Relaxed structures: CuZn(110) on SnO2-ended BaSnO3(001) (cubic perovskite structure)

The metal film is strained to fit the substrate, and the learned potential PET-MAD placed it. DFT then relaxed the substrate's upper half and the film's two nearest planes, with the rest of the film rigid.

The strained film alone (24 Cu and 24 Zn atoms), relaxed in r2SCAN+rVV10:
48
Lattice="4.1183 4.1183 0 -8.2366 8.2366 0 0 0 26.002" pbc="T T F"
Zn -0.865 3.298 13.922
Zn 1.192 5.362 14.011
Zn -3.628 6.07 13.989
Zn -1.53 8.089 13.96
Zn -6.337 8.777 13.989
Zn -4.313 10.872 13.955
Cu -0.504 0.917 14.336
Cu 1.524 2.943 14.337
Cu -3.249 3.666 14.338
Cu -1.229 5.687 14.337
Cu -6.045 6.359 14.334
Cu -3.926 8.485 14.335
Cu -1.869 2.3 16.202
Cu 0.135 4.302 16.206
Cu -4.65 5.009 16.212
Cu -2.572 7.088 16.212
Cu -7.399 7.753 16.207
Cu -5.318 9.836 16.218
Zn 2.548 4.006 16.343
Zn -0.164 6.717 16.342
Zn -4.986 7.422 16.332
Zn 0.52 1.916 16.367
Zn -2.25 4.69 16.368
Zn -2.925 9.48 16.374
Cu -0.523 0.901 18.393
Cu 1.537 2.96 18.393
Zn -0.866 3.303 18.393
Cu -3.268 3.646 18.393
Zn 1.193 5.362 18.393
Cu -1.209 5.705 18.393
Zn -3.611 6.048 18.393
Cu -6.014 6.392 18.393
Zn -1.552 8.108 18.393
Cu -3.954 8.451 18.393
Zn -6.357 8.794 18.393
Zn -4.298 10.853 18.393
Zn 0.507 1.93 20.448
Cu -1.895 2.273 20.448
Zn 2.566 3.989 20.448
Cu 0.164 4.332 20.448
Zn -2.239 4.676 20.448
Cu -4.641 5.019 20.448
Zn -0.179 6.735 20.448
Cu -2.582 7.078 20.448
Zn -4.984 7.421 20.448
Cu -7.386 7.764 20.448
Zn -2.925 9.48 20.448
Cu -5.327 9.823 20.448

The substrate's slab alone (8 Ba, 24 O and 8 Sn atoms), relaxed in r2SCAN+rVV10:
40
Lattice="4.1183 4.1183 0 -8.2366 8.2366 0 0 0 26.002" pbc="T T F"
O -2.059 2.059 5.5
O 2.059 2.059 5.5
O -6.177 6.178 5.5
O -2.059 6.178 5.5
Ba 0 0 5.596
Ba -4.118 4.118 5.596
Ba 0 4.118 5.596
Ba -4.118 8.236 5.596
Sn -2.059 2.059 7.537
O 0 2.059 7.537
Sn 2.059 2.059 7.537
O -2.059 4.118 7.537
O 2.059 4.118 7.537
Sn -6.177 6.177 7.537
O -4.118 6.177 7.537
Sn -2.059 6.177 7.537
O 0 6.177 7.537
O -6.178 8.237 7.537
O -2.059 8.237 7.537
O -4.118 10.296 7.537
O -2.059 2.059 9.612
O 2.059 2.059 9.612
O -6.178 6.177 9.612
O -2.06 6.177 9.612
Ba 0 0 9.662
Ba -4.119 4.118 9.662
Ba 0 4.118 9.662
Ba -4.119 8.236 9.662
Sn 2.058 2.058 11.629
Sn -2.06 6.176 11.629
Sn 2.058 6.176 11.629
Sn -2.06 10.295 11.629
O -0.001 2.058 11.654
O -2.06 4.117 11.654
O 2.059 4.117 11.654
O -4.119 6.176 11.654
O -0.001 6.176 11.654
O -6.178 8.236 11.654
O -2.06 8.236 11.654
O -4.119 10.294 11.654

The strained film alone (24 Cu and 24 Zn atoms), relaxed in r2SCAN+rVV10:
48
Lattice="4.1183 4.1183 0 -8.2366 8.2366 0 0 0 26.002" pbc="T T F"
Zn -0.42 3.359 13.521
Zn 1.64 5.418 13.521
Zn -3.165 6.105 13.521
Zn -1.106 8.164 13.521
Zn -5.911 8.85 13.521
Zn -3.852 10.909 13.521
Cu -0.077 0.957 13.885
Cu 1.983 3.016 13.885
Cu -2.822 3.702 13.885
Cu -0.763 5.761 13.885
Cu -5.567 6.448 13.885
Cu -3.508 8.507 13.885
Cu -1.45 2.33 15.756
Cu 0.609 4.389 15.756
Cu -4.196 5.075 15.756
Cu -2.137 7.134 15.756
Cu -6.941 7.821 15.756
Cu -4.882 9.88 15.756
Zn 0.952 1.986 15.9
Zn 3.011 4.046 15.9
Zn -1.793 4.732 15.9
Zn 0.266 6.791 15.9
Zn -4.539 7.477 15.9
Zn -2.48 9.537 15.9
Cu -0.078 0.957 17.936
Cu 1.981 3.016 17.936
Zn -0.422 3.359 17.936
Cu -2.824 3.702 17.936
Zn 1.638 5.418 17.936
Cu -0.765 5.761 17.936
Zn -3.167 6.105 17.936
Cu -5.569 6.448 17.936
Zn -1.108 8.164 17.936
Cu -3.51 8.507 17.936
Zn -5.913 8.85 17.936
Zn -3.853 10.909 17.936
Zn 0.951 1.986 19.991
Cu -1.451 2.329 19.991
Zn 3.01 4.045 19.991
Cu 0.608 4.389 19.991
Zn -1.794 4.732 19.991
Cu -4.197 5.075 19.991
Zn 0.265 6.791 19.991
Cu -2.138 7.134 19.991
Zn -4.54 7.477 19.991
Cu -6.942 7.821 19.991
Zn -2.481 9.536 19.991
Cu -4.883 9.88 19.991
